Relaxed structures: amorphous Si73Al27 oxynitride with 9% N

A learned potential made each cell by melting and quenching, and DFT then relaxed it at 0 K.

A cell of the glass, with its volume free (Al10N6O60Si27), relaxed in r2SCAN+rVV10:
103
Lattice="11.514 0 0 0 11.514 0 0 0 11.514" pbc="T T T"
N 8.334 10.948 0.09
Si 10.05 11.123 0.247
O 4.331 8.688 0.322
O 3.453 11.219 0.3
O 4.512 4.75 0.716
Si 2.959 5.192 0.744
O 5.71 11.003 0.941
O 6.758 3.441 0.951
O 4.411 2.204 1.124
Si 8.334 3.582 1.207
O 2.918 6.687 1.301
Si 7.271 10.658 1.372
Si 5.229 3.519 1.513
O 10.565 10.46 1.622
Al 4.168 0.633 1.712
O 2.072 4.238 1.669
Si 3.659 8.046 1.663
O 7.157 9.119 1.854
O 8.754 4.913 2.003
O 8.891 2.337 2.113
O 2.527 8.978 2.289
O 0.637 2.217 2.538
O 7.722 0.052 2.624
O 4.911 7.869 2.679
Si 1.156 3.71 2.862
O 2.733 0.258 3.003
O 5.282 3.74 3.119
Si 6.391 8.375 3.083
Si 8.639 1.226 3.236
O 11.45 4.712 3.16
Si 10.497 10.497 3.235
Al 9.837 5.102 3.279
O 7.272 7.05 3.419
Al 1.019 0.895 3.535
O 5.144 0.936 3.463
O 10.063 0.519 3.649
Al 2.254 9.996 3.586
O 0.573 10.628 3.674
O 9.649 9.355 3.9
O 2.134 3.661 4.174
Al 5.266 2.564 4.359
O 6.303 9.325 4.394
Al 3.871 0.309 4.501
O 7.977 1.883 4.54
O 9.112 5.662 4.709
Si 7.727 6.443 4.839
N 3.361 10.204 5.016
O 1.295 1.363 5.178
O 3.775 1.937 5.276
Si 2.274 2.617 5.401
O 6.524 5.661 5.522
O 1.907 8.063 5.545
Al 9.395 8.827 5.544
O 7.897 7.791 5.837
O 10.758 7.865 5.858
N 6.152 3.076 5.96
Al 6.23 8.658 5.986
Si 7.482 2.051 6.099
Si 3.203 8.959 6.116
O 0.825 5.733 6.173
Si 0.655 7.34 6.34
N 4.598 7.991 6.427
O 8.973 10.2 6.509
O 7.034 0.551 6.597
Si 6.073 4.61 6.693
O 2.136 3.447 6.762
O 11.068 3.497 6.813
O 8.711 2.452 7.045
Si 0.871 4.413 7.094
O 4.677 5.315 7.242
Si 7.809 10.874 7.344
O 6.596 9.667 7.53
O 2.706 9.447 7.616
Si 4.569 6.879 7.731
Si 9.976 2.969 7.888
O 0.78 7.712 7.927
O 7.059 4.748 7.972
O 0.976 4.827 8.628
Si 2.134 8.284 8.619
O 3.238 7.093 8.65
N 5.938 7.309 8.748
O 9.623 4.233 8.812
O 8.244 11.234 8.849
O 10.543 1.801 8.858
Al 7.173 6.022 9.095
Si 6.29 8.932 9.08
O 1.026 0.363 9.771
O 7.764 8.901 9.781
O 5.322 9.967 9.906
Al 0.577 10.248 9.944
O 1.715 8.987 9.995
Si 0.018 1.567 10.144
Si 8.671 10.225 10.068
Si 0.882 4.551 10.205
Si 9.532 4.806 10.321
O 8.404 5.965 10.264
N 10.346 10.122 10.367
O 0.759 2.956 10.493
O 2.235 5.157 10.815
O 11.034 5.282 10.756
O 9.073 3.583 11.283
Si 4.611 10.207 11.389
O 10.692 1.068 11.479

A cell of the glass, with its volume free (Al10N6O60Si27), relaxed in r2SCAN+rVV10:
103
Lattice="11.3147 0 0 0 11.3147 0 0 0 11.3147" pbc="T T T"
Al 4.793 7.665 0.257
O 1.002 0.539 0.522
Si 5.68 4.631 0.69
N 4.589 5.889 0.86
O 8.558 9.722 0.935
Si 3.153 2.844 0.968
O 0.101 5.659 1.042
O 0.533 8.318 0.95
O 9.851 0.968 1.095
O 4.812 3.121 1.068
Si 2.938 5.71 1.113
Al 2.186 8.703 1.335
O 2.518 4.204 1.593
Si 11.116 7.119 1.712
O 9.494 7.19 1.674
O 5.033 8.573 1.723
O 2.956 1.539 1.883
Si 1.757 0.43 1.979
O 6.57 4.281 2.05
O 2.529 6.99 2.117
Si 8.742 8.545 2.117
O 2.249 10.236 2.151
Al 9.327 11.037 2.191
Si 5.549 3.189 2.722
O 7.334 8.186 2.768
N 9.829 9.451 3.048
O 6.032 1.756 3.135
Si 5.884 8.879 3.057
O 8.278 0.533 3.225
O 0.804 1.026 3.187
O 5.998 10.486 3.244
O 0.33 7.395 3.343
O 4.427 3.744 3.65
Si 6.793 0.471 3.768
Al 2.087 6.804 4.002
Si 10.696 8.573 4.194
O 2.124 5.147 4.373
O 5.403 8.294 4.49
Si 0.66 1.796 4.616
O 10.901 2.99 4.676
Al 3.189 3.916 4.837
O 9.92 7.537 5.125
N 2.755 7.944 5.139
O 0.157 9.615 5.121
O 2.106 2.385 5.174
O 6.84 0.552 5.397
O 9.383 4.946 5.549
Si 4.203 8.428 5.604
O 0.363 0.775 5.802
O 8.656 2.38 5.838
O 7.629 6.927 5.828
Si 9.885 3.443 5.897
O 9.305 11.054 5.907
O 5.752 5.041 6.108
Si 9.196 6.472 6.072
Si 10.885 10.734 6.14
Si 8.193 0.882 6.245
N 3.843 3.348 6.491
O 4.465 9.765 6.498
Si 6.43 6.373 6.686
Si 2.726 2.156 6.802
O 3.203 0.629 6.908
O 5.126 7.402 7.01
Si 4.988 4.196 7.308
O 10.547 3.375 7.364
O 9.619 6.607 7.597
O 11.202 10.354 7.628
Si 4.158 10.863 7.626
O 7.949 0.846 7.849
O 1.778 2.454 8.052
O 6.121 3.387 8.138
O 5.453 0.304 8.2
O 6.971 5.992 8.167
O 4.279 5.319 8.31
Si 4.441 6.915 8.553
O 3.036 7.677 8.682
Si 6.829 0.531 8.995
Al 10.252 3.354 9.048
O 3.489 10.219 8.966
Al 9.541 7.087 9.244
Al 11.013 9.744 9.171
O 8.609 3.596 9.376
O 9.516 8.831 9.389
Si 7.024 3.344 9.504
Si 2.706 8.971 9.614
Al 1.433 2.777 9.676
Si 6.794 6.209 9.78
O 1.187 9.287 9.816
O 0.376 4.25 9.906
O 11.064 6.71 9.943
N 5.468 7.295 9.879
O 7.261 10.583 9.873
O 6.761 1.82 10.014
O 11.102 1.965 10.022
O 8.196 6.746 10.307
O 10.244 10.9 10.322
N 6.448 4.636 10.512
Al 8.694 9.929 10.494
O 2.727 2.665 10.768
Si 0.579 5.664 10.764
O 2.18 5.911 10.968
Si 10.859 0.819 11.192
O 3.25 8.591 11.166

A cell of the glass, with its volume free (Al10N6O60Si27), relaxed in r2SCAN+rVV10:
103
Lattice="10.8665 0 0 0 10.8665 0 0 0 10.8665" pbc="T T T"
Al 4.163 2.141 0.123
O 6.529 8.43 0.363
N 2.437 2.16 0.53
Al 9.958 3.794 0.512
O 7.387 0.872 0.73
O 2.149 5.416 0.671
Si 0.666 6.19 0.658
Al 9.123 1.169 0.892
O 10.811 2.117 0.855
O 3.43 8.093 1.131
O 7.669 6.234 1.302
Al 5.889 0.386 1.445
O 10.545 5.17 1.39
O 9.133 8.424 1.383
Si 7.567 7.851 1.481
O 8.692 2.893 1.581
N 0.867 7.527 1.736
O 4.934 1.862 1.771
Si 1.376 2.085 1.814
Si 2.629 4.724 2.039
O 4.145 4.181 2.149
O 9.481 0.271 2.297
Si 2.477 7.745 2.37
Si 10.316 8.162 2.491
N 1.545 3.555 2.711
O 1.106 0.915 2.91
Si 4.951 2.998 2.931
Si 8.063 3.313 3.026
O 7.067 8.112 2.979
O 5.915 10.424 2.954
O 6.46 3.46 3.085
O 2.816 6.074 3.079
O 8.762 4.703 3.348
Si 10.63 0.061 3.37
O 0.07 9.359 3.369
O 9.583 7.228 3.586
O 2.7 8.633 3.721
Si 6.348 9.193 3.921
O 8.399 2.219 4.158
O 4.154 2.36 4.197
Si 0.911 3.918 4.245
Si 9.598 5.767 4.185
O 0.324 5.4 4.309
O 5.09 8.407 4.575
Al 3.345 5.585 4.821
O 10.176 0.465 4.889
O 10.8 2.911 4.961
O 2.344 4.012 5.122
Si 3.575 8.384 5.123
Si 9.544 1.906 5.247
O 4.903 4.945 5.167
O 7.323 9.556 5.194
Si 3.264 2.577 5.537
O 8.954 5.645 5.64
O 3.04 6.989 5.693
O 2.297 1.33 5.954
O 6.65 3.338 6.332
O 3.598 9.35 6.441
Si 5.291 4.182 6.546
O 8.984 2.196 6.73
Si 7.277 9.607 6.824
N 4.055 3.063 6.897
Si 9.349 5.474 7.17
O 5.909 10.488 7.183
O 8.636 10.382 7.382
Si 2.181 0.748 7.498
Si 7.759 3.001 7.477
O 10.78 4.78 7.501
O 9.567 6.984 7.692
O 7.036 8.265 7.706
Si 4.493 9.893 7.706
O 1.08 10.463 7.71
O 8.252 4.512 7.86
O 5.271 5.145 7.863
O 3.592 0.29 8.159
Al 3.107 3.402 8.389
O 1.889 2.077 8.471
O 2.224 4.849 8.565
O 7.126 2.182 8.705
Si 0.673 4.921 8.933
Si 9.011 10.353 8.993
O 4.792 8.934 9.065
Si 9.826 7.422 9.221
Si 0.937 9.757 9.243
N 10.171 9.1 9.307
Al 6.623 8.517 9.436
Si 4.948 5.163 9.459
O 2.077 8.668 9.511
O 7.446 10.112 9.53
O 4.293 3.588 9.786
O 8.278 7.081 9.835
O 9.288 0.831 9.895
Al 6.88 0.933 9.875
O 0.298 3.617 9.899
N 0.189 6.362 9.857
O 4.116 6.442 9.855
Al 1.066 1.915 10.139
O 0.995 0.165 10.199
Al 3.541 8.033 10.204
O 6.32 5.196 10.251
O 8.753 4.481 10.375
O 5.196 0.754 10.524
Si 7.786 5.675 10.656

A cell of the glass, with its volume free (Al10N6O60Si27), relaxed in r2SCAN+rVV10:
103
Lattice="11.4737 0 0 0 11.4737 0 0 0 11.4737" pbc="T T T"
Si 5.955 8.187 0.465
Si 0.988 4.398 0.601
O 10.061 1.082 0.671
Si 6.355 5.056 0.731
Al 9.72 4.54 0.803
O 7.957 4.839 1.005
O 6.463 6.725 1.085
O 11.168 3.66 1.21
O 1.015 8.094 1.179
O 3.643 10.652 1.515
O 2.099 4.89 1.67
O 5.76 9.17 1.757
O 5.503 4.39 1.926
O 8.695 8.033 1.941
Al 10.519 0.376 2.136
Al 8.04 6.407 2.152
O 9.758 5.67 2.27
Si 4.678 10.051 2.581
Al 1.157 8.198 2.881
N 10.293 10.234 2.906
Si 9.502 8.772 3.104
Si 1.961 5.279 3.223
O 0.152 0.791 3.401
Si 5.653 5.145 3.413
O 4.62 6.356 3.352
O 10.924 7.682 3.42
O 2.207 6.88 3.504
O 5.238 11.27 3.498
N 7.241 5.626 3.58
Si 10.593 6.05 3.603
O 0.396 5.132 3.657
O 3.972 9.058 3.72
N 1.474 9.774 3.734
Si 0.119 10.734 4.011
O 2.77 4.186 4.056
Al 3.951 7.398 4.541
O 8.666 8.666 4.464
O 5.26 4.173 4.692
O 4.109 1.898 4.779
Si 4.68 0.398 4.915
O 9.643 6.038 4.932
Si 2.724 9.622 4.868
Si 3.84 3.467 5.035
Al 7.972 5.244 5.127
O 3.399 10.993 5.406
O 11.332 10.617 5.621
Al 9.006 7.596 5.757
N 2.623 8.288 5.824
O 5.954 0.279 5.924
O 8.022 3.769 5.956
N 4.879 7.189 6.153
O 0.509 4.648 6.29
O 7.633 6.59 6.273
O 3.164 3.67 6.504
O 10.112 8.412 6.745
Si 10.635 9.92 6.888
Si 3.42 7.438 7.047
Si 1.961 4.578 7.142
Si 6.215 6.94 7.143
O 9.423 10.973 7.239
Si 8.329 3.084 7.347
O 2.559 6.051 7.394
Si 6.273 0.589 7.476
O 7.366 1.81 7.549
O 9.961 2.882 7.451
Si 11.072 4.103 7.558
O 5.842 5.658 8.023
O 6.801 8.16 8.042
O 10.14 5.327 8.117
O 4.83 0.732 8.155
O 0.047 9.842 8.279
N 1.052 3.775 8.417
O 7.066 10.938 8.369
O 3.761 8.102 8.499
Si 8.64 10.972 8.638
O 7.883 4.078 8.663
O 4.973 3.065 9.077
Al 6.033 4.388 9.104
O 2.622 1.75 9.214
Si 4.244 1.684 9.34
Si 9.06 5.175 9.332
O 9.118 9.485 9.353
Al 7.745 8.151 9.48
O 9.158 0.637 9.664
Si 1.38 2.679 9.657
O 8.419 6.575 9.693
Si 10.819 9.459 9.69
O 0.087 1.737 9.98
Si 3.412 8.331 10.053
O 3.067 9.89 10.294
O 2.168 7.356 10.382
O 11.129 8.058 10.363
Si 10.482 0.743 10.625
O 9.669 4.367 10.552
O 5.934 4.86 10.733
O 11.087 10.689 10.705
O 4.493 0.956 10.774
O 7.034 8.759 10.925
O 1.774 3.475 11.015
O 4.577 7.923 11.131
Si 0.829 7.338 11.262
Al 3.706 11.048 11.345
O 0.359 5.793 11.443

A cell of the glass, with its volume free (Al10N6O60Si27), relaxed in r2SCAN+rVV10:
103
Lattice="11.4306 0 0 0 11.4306 0 0 0 11.4306" pbc="T T T"
Si 7.518 6.398 0.039
O 5.583 11.31 0.226
Si 7.147 0.237 0.375
O 2.725 0.449 0.391
O 8.315 7.751 0.393
O 4.001 5.359 0.538
Si 2.483 5.924 0.481
O 4.261 9.14 0.543
Si 9.12 9.166 0.69
O 7.961 10.315 0.734
O 10.1 3.097 0.915
N 0.126 0.594 1.227
O 6.479 6.051 1.204
O 2.559 7.34 1.233
O 1.419 5.085 1.302
Si 9.258 4.381 1.404
Si 3.014 8.817 1.53
N 1.496 9.67 1.476
Si 1.676 0.019 1.559
O 7.431 1.152 1.65
Si 5.025 5.526 1.793
O 10.062 8.991 2.031
Al 10.96 2.078 2.078
O 10.092 5.549 2.098
N 8.023 3.785 2.373
Si 0.199 8.97 2.494
O 5.219 4.138 2.56
Al 0.298 5.39 2.561
Si 8.064 2.141 2.698
O 2.502 0.396 2.857
O 4.554 6.582 2.914
O 0.374 3.359 3.031
O 0.537 7.418 3.013
O 3.599 9.035 3.128
O 9.518 1.674 3.271
Al 6.63 4.02 3.507
Al 3.597 10.815 3.717
O 0.29 9.861 3.826
O 5.221 11.397 3.848
O 6.89 2.177 3.926
Al 3.925 7.487 4.201
O 0.239 0.976 4.43
O 0.529 5.338 4.391
Si 0.582 3.678 4.639
Si 5.727 1.218 4.687
Al 0.836 7.058 4.749
Si 0.854 10.998 4.834
O 4.518 2.28 4.871
Al 10.146 1.599 5.018
O 6.772 4.856 4.99
O 2.065 3.347 5.221
N 2.495 10.786 5.16
N 2.551 7.183 5.359
O 10.757 3.17 5.489
O 5.344 7.032 5.574
Si 3.572 3.236 5.768
O 4.254 4.708 5.838
O 11.385 7.96 5.931
O 9.003 0.717 5.95
Si 5.7 5.407 6.007
O 6.376 0.763 6.086
O 4.452 9.359 6.167
O 0.137 10.644 6.272
Si 3.132 10.257 6.565
Si 7.762 0.597 6.949
Si 5.108 8.055 6.869
Si 0.263 9.187 6.905
Si 2.476 7.361 7.029
O 2.037 9.071 7.238
O 3.64 2.665 7.27
O 3.625 0.016 7.493
O 6.196 5.394 7.546
O 6.475 8.345 7.554
O 3.94 7.366 7.763
O 1.406 6.519 7.912
O 7.603 10.676 7.855
O 7.831 1.839 8
Si 3.92 1.428 8.246
O 11.085 9.119 8.316
O 8.651 5.052 8.604
Si 7.196 9.309 8.648
O 5.407 1.392 8.868
Si 7.074 5.058 8.885
O 8.44 8.46 9.11
Si 6.847 2.017 9.27
Si 0.786 6.009 9.347
O 2.859 1.553 9.443
O 0.031 4.582 9.413
O 6.653 3.61 9.533
Al 10.101 8.521 9.534
Al 9.869 5.216 9.785
O 10.776 6.844 9.768
O 6.082 9.521 9.845
O 3.648 10.506 9.89
O 1.016 11.156 9.935
O 6.794 6.215 10.029
Si 2.504 0.201 10.25
O 2.005 6.181 10.38
O 7.502 1.158 10.499
Si 4.907 10.099 10.819
N 10.201 9.609 10.943
Al 11.274 10.977 11.173
O 8.77 5.193 11.367

A cell of the glass, with its volume free (Al10N6O60Si27), relaxed in r2SCAN+rVV10:
103
Lattice="11.1033 0 0 0 11.1033 0 0 0 11.1033" pbc="T T T"
O 2.748 6.828 0.122
O 2.025 0.956 0.347
N 6.735 8.793 0.596
Si 0.688 0.208 0.723
Si 5.577 3.479 0.786
O 7.976 10.87 0.776
Al 9.053 1.157 0.971
O 8.839 5.222 1.009
O 5.199 6.823 1.364
O 0.982 9.849 1.361
N 10.75 1.166 1.637
O 4.675 2.567 1.734
Al 3.414 6.929 1.707
O 8.301 2.477 1.767
Al 6.645 10.023 1.898
O 6.475 4.345 1.973
O 5.618 0.235 2.19
Al 8.983 5.763 2.601
O 2.334 7.907 2.578
Si 1.683 9.335 2.721
O 0.427 3.612 2.836
Si 5.215 1.567 2.908
Si 7.507 3.253 2.87
Al 5.847 5.942 2.868
Si 0.11 2 3.025
O 7.594 6.817 2.985
O 10.547 6.066 3.188
O 2.84 10.37 3.223
O 4.034 6.145 3.292
O 6.533 9.189 3.426
O 6.495 2.301 3.66
O 9.076 8.953 3.732
O 1.433 1.383 3.776
O 8.526 4.236 3.772
Si 0.413 4.932 3.781
Si 7.646 8.201 3.943
O 0.567 9.337 3.89
O 4.068 1.484 4.02
O 9.966 1.837 4.023
Si 2.76 0.564 4.165
O 6.184 5.227 4.421
N 1.758 5.421 4.607
Si 10.321 9.244 4.715
Si 3.236 6.188 4.775
O 10.732 4.384 5.247
Si 9.1 4.119 5.427
O 7.453 7.751 5.467
O 3.266 7.606 5.582
O 10.229 10.636 5.607
O 2.831 0.099 5.738
Al 9.92 1.36 5.657
O 3.985 5.128 5.794
O 10.338 8.017 5.775
Si 5.577 4.905 5.863
O 8.893 2.719 6.159
O 5.995 3.376 6.224
O 8.598 5.44 6.182
Al 1.139 4.93 6.287
O 0.397 1.473 6.468
Si 7.619 6.672 6.66
O 1.248 9.2 6.834
O 6.195 5.964 6.952
Al 2.959 8.501 7.043
O 0.787 6.382 7.112
Si 0.222 7.852 7.057
Al 0.406 10.812 7.061
Si 3.503 0.298 7.219
O 4.752 1.317 7.312
O 1.668 3.613 7.256
Si 5.739 2.576 7.598
O 4.07 9.854 7.609
Si 1.175 2.193 7.759
O 8.157 7.457 7.943
O 10.074 0.092 8.065
N 2.134 0.785 8.164
O 7.13 2.146 8.338
O 10.608 8.301 8.407
O 5.135 3.692 8.579
O 2.533 7.856 8.584
O 0.077 2.278 8.986
O 3.402 5.524 9.104
Si 9.231 7.867 9.098
N 6.504 10.269 9.311
Si 10.269 0.979 9.374
Si 4.953 9.727 9.359
Si 3.956 4.108 9.602
Si 7.667 2.695 9.75
O 8.269 4.183 9.729
Si 3.314 7.05 9.726
O 3.067 2.796 9.771
O 9.478 6.515 9.949
N 4.78 8.011 9.899
Al 2.871 1.062 9.974
O 8.848 9.101 10.032
O 3.931 10.801 9.982
O 8.928 1.644 10.198
O 10.861 11.09 10.487
Si 8.374 5.554 10.621
O 6.916 6.284 10.572
Si 7.48 9.814 10.553
O 6.532 2.614 10.909
O 4.666 4.474 11.055
Si 5.927 7.483 11.096
